Relaxed crystal structures

KTi4O4N2 (P21/m), relaxed in r2SCAN:
{"group": "P2_1/m", "cell": {"a": 5.148, "b": 5.947, "c": 9.025, "beta": 101.48}, "sites": [["K", "2e", 0.3012, 0.25, 0.5035], ["Ti", "4f", 0.7155, 0.0016, 0.1387], ["Ti", "2e", 0.2135, 0.25, 0.1335], ["Ti", "2e", 0.7847, 0.25, 0.86], ["O", "4f", 0.4234, 0.0004, 0.258], ["O", "2e", 0.9225, 0.25, 0.255], ["O", "2e", 0.078, 0.25, 0.7442], ["N", "2a", 0, 0, 0], ["N", "2e", 0.5013, 0.25, -0.0011]]}

MgTiON (P4/nmm), relaxed in r2SCAN:
{"group": "P4/nmm", "origin": 2, "cell": {"a": 2.974, "c": 17.024}, "sites": [["Ti", "2c", 0.25, 0.25, 0.0621], ["N", "2c", 0.25, 0.25, 0.1889], ["Mg", "2c", 0.25, 0.25, 0.3151], ["O", "2c", 0.25, 0.25, 0.4385], ["Mg", "2c", 0.25, 0.25, 0.5615], ["O", "2c", 0.25, 0.25, 0.6845], ["Ti", "2c", 0.25, 0.25, 0.8171], ["N", "2c", 0.25, 0.25, 0.9376]]}
